Relaxed point defects in Ga2Al4O9 (P-3c1)

Each is one defect in a periodic cell, named by the atoms that it adds and removes. Nearby atoms may have rearranged, and its site needn't be the most stable one. Unless it was free, the lattice is the bulk crystal's, which may come from another functional.

One O vacancy (Al32Ga16O71), relaxed in HSE06:
119
Lattice="-9.6585 0 0 4.8293 -8.3645 0 0 0 13.138" pbc="T T T"
Al -4.831 -5.577 0.233
Al -0.003 -5.584 0.223
Al -7.242 -1.391 0.226
Al -2.42 -1.392 0.231
O 3.103 -8.25 1.079
O -1.729 -8.247 1.079
O -3.864 -6.924 1.079
O 0.964 -6.925 1.08
O -1.652 -5.735 1.076
O 3.178 -5.735 1.077
O -4.146 -4.07 1.08
O 0.683 -4.07 1.077
O -6.283 -2.744 1.076
O -1.45 -2.744 1.084
O -4.068 -1.556 1.082
O 0.765 -1.556 1.079
Ga -2.419 -4.182 1.896
Ga 2.414 -4.182 1.891
Ga -9.656 -0.001 1.89
Ga -4.829 0 1.885
Al -2.414 -6.971 2.432
Al 2.419 -6.972 2.432
Al -4.828 -2.787 2.436
Al -0.001 -2.791 2.438
O -5.588 -7.044 3.28
O -0.762 -7.042 3.284
O -3.168 -5.506 3.296
O 1.662 -5.501 3.278
O -5.715 -4.179 3.286
O -0.89 -4.19 3.294
O -3.175 -2.866 3.286
O 1.653 -2.863 3.284
O -5.592 -1.317 3.285
O -0.761 -1.324 3.284
O -8.13 0 3.287
O -3.303 -0.001 3.28
Al -4.83 -5.575 4.123
Al 0.017 -5.582 4.105
Al -7.243 -1.397 4.124
Al -2.415 -1.398 4.128
Ga 0.008 -8.363 4.647
Ga -0.006 -0.008 4.648
Ga -7.233 -4.176 4.659
Ga -2.405 -4.185 4.67
O -4.082 -6.811 5.483
O 0.783 -6.804 5.475
O -6.273 -5.612 5.487
O -1.438 -5.649 5.537
O -4.125 -4.301 5.503
O 0.69 -4.288 5.479
O -6.475 -2.622 5.489
O -1.648 -2.632 5.492
O -8.686 -1.427 5.496
O -3.862 -1.432 5.487
O -6.546 -0.1 5.501
O -1.719 -0.118 5.486
Al -2.468 -6.981 6.297
Al 2.437 -6.971 6.333
Al -4.823 -2.778 6.345
Al 0.003 -2.776 6.335
Al -4.824 -5.564 6.808
Al 0.045 -5.544 6.764
Al -7.228 -1.4 6.813
Al -2.425 -1.382 6.813
O -3.079 -8.229 7.648
O 1.73 -8.226 7.632
O 3.884 -6.922 7.641
O -3.119 -5.772 7.649
O 1.667 -5.718 7.631
O -5.503 -4.054 7.64
O -0.68 -4.083 7.644
O -3.367 -2.739 7.645
O 1.455 -2.743 7.645
O -0.763 -1.557 7.642
O -5.576 -1.512 7.641
Ga -0.174 -8.014 8.126
Ga -7.218 -4.174 8.481
Ga -2.413 -4.178 8.479
Ga -0.018 -0.008 8.475
Al 2.388 -6.989 9.014
Al 0.009 -2.794 9.017
Al -4.81 -2.691 9.019
Al -2.489 -6.988 9.093
O 0.752 -7.018 9.836
O -1.647 -5.526 9.824
O 3.167 -5.503 9.847
O -3.936 -4.177 9.842
O -6.48 -2.852 9.846
O 0.757 -1.312 9.847
O -1.568 -8.35 9.867
O -4.111 -7.036 9.867
O 0.892 -4.179 9.856
O -1.642 -2.874 9.856
O -4.036 -1.339 9.91
O -1.526 -0.003 9.851
Al -4.849 -5.552 10.698
Al -0.001 -5.582 10.697
Al -7.247 -1.39 10.699
Al -2.419 -1.398 10.702
Ga -4.819 -0.017 11.12
Ga 4.813 -8.361 11.248
Ga -2.423 -4.177 11.237
Ga 2.406 -4.177 11.233
O -0.757 -6.82 12.049
O -5.6 -6.805 12.065
O -3.379 -5.622 12.053
O 1.451 -5.613 12.064
O -5.52 -4.293 12.055
O -0.694 -4.302 12.055
O -8.015 -2.628 12.058
O -3.169 -2.643 12.088
O -5.802 -1.43 12.058
O -0.965 -1.442 12.062
O -7.951 -0.113 12.069
O -3.104 -0.114 12.063
Al -2.404 -6.974 12.889
Al 2.404 -6.975 12.894
Al -4.834 -2.776 12.892
Al -0.004 -2.792 12.902
